Relaxed structures from a DFT study of Si(CH3)3(OC(CF3)(CHC(CF3)(O))) adsorbed on Cu(111)

They can include metastable forms and reference structures, such as a clean host or a free molecule. Learned potentials proposed many of the starting structures, and made any amorphous part.

A slab (C8Cu100F6H10O2Si), relaxed in rev-vdW-DF2 with the first 50 atoms held:
127
Lattice="12.7551 0 0 -6.3776 11.0463 0 0 0 25" pbc="T T F"
Cu 1.275 0.736 6
Cu 3.826 0.736 6
Cu 6.378 0.736 6
Cu 8.929 0.736 6
Cu 11.48 0.736 6
Cu 0 2.946 6
Cu 2.551 2.946 6
Cu 5.102 2.946 6
Cu 7.653 2.946 6
Cu 10.204 2.946 6
Cu -1.276 5.155 6
Cu 1.275 5.155 6
Cu 3.826 5.155 6
Cu 6.378 5.155 6
Cu 8.929 5.155 6
Cu -2.551 7.364 6
Cu 0 7.364 6
Cu 2.551 7.364 6
Cu 5.102 7.364 6
Cu 7.653 7.364 6
Cu -3.827 9.573 6
Cu -1.276 9.573 6
Cu 1.275 9.573 6
Cu 3.826 9.573 6
Cu 6.378 9.573 6
Cu 0 0 8.083
Cu 2.551 0 8.083
Cu 5.102 0 8.083
Cu 7.653 0 8.083
Cu 10.204 0 8.083
Cu -1.276 2.209 8.083
Cu 1.276 2.209 8.083
Cu 3.826 2.209 8.083
Cu 6.378 2.209 8.083
Cu 8.929 2.209 8.083
Cu -2.551 4.418 8.083
Cu 0 4.418 8.083
Cu 2.551 4.418 8.083
Cu 5.102 4.418 8.083
Cu 7.653 4.418 8.083
Cu -3.827 6.628 8.083
Cu -1.276 6.628 8.083
Cu 1.275 6.628 8.083
Cu 3.826 6.628 8.083
Cu 6.378 6.628 8.083
Cu -5.102 8.837 8.083
Cu -2.551 8.837 8.083
Cu 0 8.837 8.083
Cu 2.551 8.837 8.083
Cu 5.102 8.837 8.083
Cu 5.09 1.469 10.15
Cu 7.657 1.481 10.128
Cu 10.202 1.482 10.137
Cu -1.272 3.68 10.14
Cu 6.381 3.686 10.13
Cu 8.93 3.692 10.136
Cu -2.553 5.897 10.136
Cu -0.003 5.893 10.142
Cu 2.546 5.895 10.143
Cu 5.097 5.887 10.141
Cu 7.656 5.894 10.138
Cu 1.275 8.102 10.146
Cu 3.819 8.099 10.146
Cu 6.371 8.095 10.137
Cu 2.543 10.314 10.145
Cu 5.095 10.31 10.139
Cu 0.013 1.466 10.161
Cu 2.549 1.454 10.227
Cu 1.29 3.672 10.169
Cu 3.81 3.671 10.164
Cu -3.838 8.121 10.163
Cu -1.283 8.123 10.173
Cu -5.106 10.328 10.194
Cu -2.571 10.306 10.198
Cu -0.022 10.306 10.164
Cu 8.93 0.743 12.206
Cu 11.427 0.73 12.173
Cu 3.915 0.77 12.24
Cu 6.449 0.766 12.166
Cu -0.025 2.972 12.183
Cu 5.136 2.981 12.168
Cu 7.67 2.963 12.195
Cu 10.192 2.957 12.197
Cu -1.283 5.162 12.194
Cu 1.272 5.169 12.207
Cu 3.817 5.169 12.199
Cu 6.375 5.165 12.192
Cu 8.923 5.154 12.206
Cu -2.568 7.34 12.178
Cu 5.076 7.348 12.212
Cu 7.619 7.334 12.2
Cu 0.005 7.36 12.2
Cu 2.54 7.363 12.217
Cu 6.3 9.533 12.183
Cu 1.281 9.572 12.208
Cu 3.797 9.563 12.209
Cu 1.187 0.758 12.325
Cu 2.568 2.962 12.292
Cu -3.922 9.516 12.277
Cu -1.254 9.568 12.282
O -2.175 10.637 13.956
C 1.533 1.059 14.36
C -3.289 10.063 14.404
O 2.571 2.012 14.469
H 5.162 3.76 14.491
C -4.53 10.703 14.553
H 5.625 2.058 14.83
F -2.091 8.007 14.799
F 11.996 0.674 14.947
F -0.082 2.764 14.856
H -5.343 10.081 14.937
C 0.306 1.494 15.145
C 5.149 2.958 15.252
F -4.216 8.043 15.335
C -3.094 8.802 15.252
H 2.459 4.837 15.544
Si 3.426 2.582 15.858
H 5.775 3.305 16.091
C 2.571 4.151 16.4
F 0.529 1.488 16.5
F -2.752 9.137 16.528
H 1.573 3.966 16.82
H 4.214 0.465 16.872
C 3.559 1.287 17.193
H 3.173 4.666 17.165
H 2.602 0.866 17.522
H 4.033 1.762 18.067

A slab (C8Cu100F6H10O2Si), relaxed in rev-vdW-DF2 with the first 50 atoms held:
127
Lattice="12.7551 0 0 -6.3776 11.0463 0 0 0 25" pbc="T T F"
Cu 1.275 0.736 6
Cu 3.826 0.736 6
Cu 6.378 0.736 6
Cu 8.929 0.736 6
Cu 11.48 0.736 6
Cu 0 2.946 6
Cu 2.551 2.946 6
Cu 5.102 2.946 6
Cu 7.653 2.946 6
Cu 10.204 2.946 6
Cu -1.276 5.155 6
Cu 1.275 5.155 6
Cu 3.826 5.155 6
Cu 6.378 5.155 6
Cu 8.929 5.155 6
Cu -2.551 7.364 6
Cu 0 7.364 6
Cu 2.551 7.364 6
Cu 5.102 7.364 6
Cu 7.653 7.364 6
Cu -3.827 9.573 6
Cu -1.276 9.573 6
Cu 1.275 9.573 6
Cu 3.826 9.573 6
Cu 6.378 9.573 6
Cu 0 0 8.083
Cu 2.551 0 8.083
Cu 5.102 0 8.083
Cu 7.653 0 8.083
Cu 10.204 0 8.083
Cu -1.276 2.209 8.083
Cu 1.276 2.209 8.083
Cu 3.826 2.209 8.083
Cu 6.378 2.209 8.083
Cu 8.929 2.209 8.083
Cu -2.551 4.418 8.083
Cu 0 4.418 8.083
Cu 2.551 4.418 8.083
Cu 5.102 4.418 8.083
Cu 7.653 4.418 8.083
Cu -3.827 6.628 8.083
Cu -1.276 6.628 8.083
Cu 1.275 6.628 8.083
Cu 3.826 6.628 8.083
Cu 6.378 6.628 8.083
Cu -5.102 8.837 8.083
Cu -2.551 8.837 8.083
Cu 0 8.837 8.083
Cu 2.551 8.837 8.083
Cu 5.102 8.837 8.083
Cu -0.006 1.476 10.14
Cu -1.277 3.676 10.141
Cu 1.267 3.674 10.141
Cu 3.811 3.687 10.134
Cu 6.376 3.69 10.133
Cu 8.934 3.686 10.131
Cu -2.545 5.892 10.138
Cu -0.003 5.886 10.133
Cu 2.539 5.891 10.139
Cu 5.095 5.897 10.142
Cu 7.652 5.895 10.143
Cu -3.826 8.101 10.14
Cu 3.821 8.106 10.141
Cu 6.377 8.105 10.145
Cu -5.099 10.316 10.139
Cu 5.097 10.317 10.144
Cu 2.571 1.462 10.175
Cu 5.098 1.472 10.162
Cu 7.639 1.463 10.187
Cu 10.178 1.461 10.168
Cu -1.274 8.117 10.161
Cu 1.266 8.123 10.165
Cu -2.528 10.316 10.19
Cu 0.003 10.311 10.233
Cu 2.53 10.315 10.185
Cu 1.256 0.748 12.196
Cu 11.48 0.747 12.209
Cu 6.363 0.847 12.242
Cu -0.009 2.946 12.216
Cu 2.534 2.969 12.208
Cu 5.082 3.039 12.162
Cu 7.657 3.013 12.168
Cu 10.208 2.956 12.196
Cu -1.286 5.138 12.208
Cu 1.264 5.14 12.204
Cu 3.814 5.172 12.207
Cu 6.374 5.19 12.202
Cu 8.931 5.171 12.193
Cu -2.576 7.336 12.2
Cu -0.01 7.301 12.176
Cu 2.564 7.33 12.175
Cu 5.108 7.368 12.2
Cu 7.643 7.369 12.209
Cu -3.855 9.559 12.176
Cu 3.856 9.571 12.185
Cu 6.376 9.581 12.198
Cu 3.798 0.774 12.278
Cu 8.927 0.764 12.288
Cu -1.293 9.477 12.294
Cu 1.333 9.523 12.315
O 5.179 0.541 13.944
C 1.373 9.95 14.347
C -1.165 10.339 14.412
O 8.09 0.275 14.466
H 8.591 3.36 14.538
C -0.012 9.558 14.559
H 6.841 3.05 14.793
F -3.547 10.396 14.791
F 2.134 7.752 14.93
F 3.638 9.354 14.876
H -0.166 8.554 14.961
C 2.334 9.08 15.141
C 7.838 2.999 15.261
C -2.367 9.912 15.259
F -2.487 8.565 15.361
H 10.674 1.355 15.638
Si 8.211 1.275 15.869
H 7.843 3.704 16.109
C 9.976 1.18 16.473
F 2.196 9.26 16.496
F -2.247 10.393 16.528
H 5.931 1.067 16.81
H 10.222 0.21 16.925
C 6.944 0.822 17.16
H 10.155 1.962 17.227
H 0.587 10.816 17.467
H 7.142 1.435 18.055

A slab (C8Cu100F6H10O2Si), relaxed in rev-vdW-DF2 with the first 50 atoms held:
127
Lattice="12.7551 0 0 -6.3776 11.0463 0 0 0 25" pbc="T T F"
Cu 1.275 0.736 6
Cu 3.826 0.736 6
Cu 6.378 0.736 6
Cu 8.929 0.736 6
Cu 11.48 0.736 6
Cu 0 2.946 6
Cu 2.551 2.946 6
Cu 5.102 2.946 6
Cu 7.653 2.946 6
Cu 10.204 2.946 6
Cu -1.276 5.155 6
Cu 1.275 5.155 6
Cu 3.826 5.155 6
Cu 6.378 5.155 6
Cu 8.929 5.155 6
Cu -2.551 7.364 6
Cu 0 7.364 6
Cu 2.551 7.364 6
Cu 5.102 7.364 6
Cu 7.653 7.364 6
Cu -3.827 9.573 6
Cu -1.276 9.573 6
Cu 1.275 9.573 6
Cu 3.826 9.573 6
Cu 6.378 9.573 6
Cu 0 0 8.083
Cu 2.551 0 8.083
Cu 5.102 0 8.083
Cu 7.653 0 8.083
Cu 10.204 0 8.083
Cu -1.276 2.209 8.083
Cu 1.276 2.209 8.083
Cu 3.826 2.209 8.083
Cu 6.378 2.209 8.083
Cu 8.929 2.209 8.083
Cu -2.551 4.418 8.083
Cu 0 4.418 8.083
Cu 2.551 4.418 8.083
Cu 5.102 4.418 8.083
Cu 7.653 4.418 8.083
Cu -3.827 6.628 8.083
Cu -1.276 6.628 8.083
Cu 1.275 6.628 8.083
Cu 3.826 6.628 8.083
Cu 6.378 6.628 8.083
Cu -5.102 8.837 8.083
Cu -2.551 8.837 8.083
Cu 0 8.837 8.083
Cu 2.551 8.837 8.083
Cu 5.102 8.837 8.083
Cu -0.007 1.467 10.137
Cu 7.652 1.475 10.146
Cu 10.196 1.471 10.146
Cu -1.283 3.683 10.139
Cu 8.92 3.686 10.144
Cu -2.554 5.901 10.137
Cu 5.09 5.888 10.149
Cu 7.656 5.9 10.128
Cu -3.826 8.111 10.136
Cu -1.273 8.1 10.14
Cu 6.38 8.105 10.13
Cu -5.099 10.313 10.138
Cu -2.553 10.316 10.137
Cu -0.004 10.311 10.142
Cu 2.545 10.313 10.143
Cu 5.096 10.305 10.141
Cu 2.539 1.494 10.165
Cu 5.095 1.496 10.172
Cu 1.271 3.7 10.194
Cu 3.806 3.679 10.199
Cu 6.356 3.679 10.164
Cu 0.011 5.885 10.16
Cu 2.548 5.873 10.227
Cu 1.289 8.09 10.17
Cu 3.808 8.089 10.165
Cu 1.241 0.707 12.201
Cu 3.809 0.714 12.179
Cu 6.381 0.733 12.2
Cu 8.917 0.735 12.217
Cu 11.452 0.72 12.212
Cu -0.078 2.904 12.182
Cu 7.658 2.945 12.207
Cu 10.173 2.935 12.208
Cu -1.33 5.148 12.171
Cu 3.915 5.193 12.241
Cu 6.449 5.187 12.168
Cu 8.929 5.162 12.206
Cu -2.565 7.376 12.197
Cu -0.028 7.391 12.185
Cu 5.136 7.399 12.168
Cu 7.668 7.383 12.198
Cu -3.833 9.573 12.206
Cu -1.284 9.581 12.195
Cu 1.27 9.587 12.208
Cu 3.815 9.587 12.196
Cu 6.375 9.583 12.192
Cu 2.456 2.89 12.281
Cu 5.123 2.942 12.28
Cu 1.183 5.175 12.32
Cu 2.565 7.38 12.295
O 4.216 4.029 13.955
C 3.11 3.446 14.41
C 1.516 5.463 14.351
C 1.86 4.065 14.55
O 2.535 6.439 14.47
H 4.946 8.446 14.567
F 4.334 1.405 14.806
H 5.553 6.771 14.781
H 1.059 3.432 14.94
F -0.77 5.027 14.93
F -0.13 7.129 14.878
C 0.281 5.862 15.143
F 2.211 1.416 15.348
C 3.323 2.189 15.261
C 5.012 7.598 15.271
H 2.16 9.212 15.65
Si 3.336 7.046 15.875
H 5.625 7.934 16.124
F 3.662 2.533 16.534
F 0.504 5.831 16.498
C 2.365 8.521 16.484
H 4.297 4.962 16.805
H 1.406 8.245 16.942
C 3.58 5.716 17.16
H 2.955 9.071 17.234
H 2.658 5.208 17.465
H 4.013 6.189 18.056

A slab (C8Cu100F6H10O2Si), relaxed in rev-vdW-DF2 with the first 50 atoms held:
127
Lattice="12.7551 0 0 -6.3776 11.0463 0 0 0 25" pbc="T T F"
Cu 1.275 0.736 6
Cu 3.826 0.736 6
Cu 6.378 0.736 6
Cu 8.929 0.736 6
Cu 11.48 0.736 6
Cu 0 2.946 6
Cu 2.551 2.946 6
Cu 5.102 2.946 6
Cu 7.653 2.946 6
Cu 10.204 2.946 6
Cu -1.276 5.155 6
Cu 1.275 5.155 6
Cu 3.826 5.155 6
Cu 6.378 5.155 6
Cu 8.929 5.155 6
Cu -2.551 7.364 6
Cu 0 7.364 6
Cu 2.551 7.364 6
Cu 5.102 7.364 6
Cu 7.653 7.364 6
Cu -3.827 9.573 6
Cu -1.276 9.573 6
Cu 1.275 9.573 6
Cu 3.826 9.573 6
Cu 6.378 9.573 6
Cu 0 0 8.083
Cu 2.551 0 8.083
Cu 5.102 0 8.083
Cu 7.653 0 8.083
Cu 10.204 0 8.083
Cu -1.276 2.209 8.083
Cu 1.276 2.209 8.083
Cu 3.826 2.209 8.083
Cu 6.378 2.209 8.083
Cu 8.929 2.209 8.083
Cu -2.551 4.418 8.083
Cu 0 4.418 8.083
Cu 2.551 4.418 8.083
Cu 5.102 4.418 8.083
Cu 7.653 4.418 8.083
Cu -3.827 6.628 8.083
Cu -1.276 6.628 8.083
Cu 1.275 6.628 8.083
Cu 3.826 6.628 8.083
Cu 6.378 6.628 8.083
Cu -5.102 8.837 8.083
Cu -2.551 8.837 8.083
Cu 0 8.837 8.083
Cu 2.551 8.837 8.083
Cu 5.102 8.837 8.083
Cu -1.274 3.683 10.146
Cu 8.925 3.683 10.149
Cu 0 5.89 10.15
Cu 2.55 5.888 10.148
Cu 1.274 8.1 10.146
Cu 6.376 8.099 10.149
Cu -5.102 10.312 10.149
Cu -0.001 1.474 10.151
Cu 2.55 1.475 10.152
Cu 5.099 1.475 10.152
Cu 7.654 1.472 10.161
Cu 10.2 1.469 10.157
Cu 1.275 3.682 10.152
Cu 3.824 3.682 10.153
Cu 6.374 3.682 10.152
Cu -2.552 5.892 10.152
Cu 5.099 5.89 10.151
Cu 7.65 5.89 10.15
Cu -3.828 8.101 10.151
Cu -1.278 8.101 10.15
Cu 3.826 8.102 10.15
Cu -2.553 10.312 10.15
Cu -0.003 10.311 10.15
Cu 2.55 10.314 10.16
Cu 5.1 10.312 10.153
Cu 1.273 0.739 12.216
Cu 3.821 0.739 12.217
Cu 6.367 0.738 12.214
Cu 8.922 0.737 12.244
Cu 11.483 0.741 12.218
Cu -0.002 2.949 12.216
Cu 2.546 2.948 12.219
Cu 5.096 2.948 12.217
Cu 7.647 2.952 12.213
Cu 10.205 2.951 12.193
Cu -1.278 5.157 12.214
Cu 1.272 5.156 12.217
Cu 3.821 5.156 12.218
Cu 6.371 5.158 12.217
Cu 8.925 5.157 12.212
Cu -2.555 7.365 12.216
Cu -0.007 7.362 12.206
Cu 2.548 7.361 12.202
Cu 5.097 7.362 12.212
Cu 7.651 7.363 12.209
Cu -3.829 9.575 12.212
Cu -1.283 9.574 12.213
Cu 1.267 9.571 12.201
Cu 3.824 9.571 12.218
Cu 6.376 9.575 12.199
H 1.368 8.373 14.624
O 8.829 1.017 15.076
F 6.662 9 15.216
H 3.828 6.673 15.371
O 4.049 9.71 15.427
C 9.86 1.543 15.477
F 8.684 3.643 15.532
F -1.887 3.748 15.532
H 0.978 9.848 15.549
C 11.163 0.92 15.642
C 1.34 8.813 15.636
C 4.971 10.619 15.662
H -0.736 1.562 15.844
F -5.422 10.954 15.932
C 9.796 3.03 15.954
C 6.346 10.042 16.014
H 0.613 8.231 16.225
C 3.754 7.042 16.407
Si 3.02 8.753 16.428
H 4.763 7.024 16.846
H 3.123 6.335 16.968
F 9.804 3.056 17.316
F 6.326 9.568 17.294
C 3.023 9.559 18.111
H 2.667 10.599 18.052
H 4.019 9.557 18.575
H 2.339 9.014 18.781
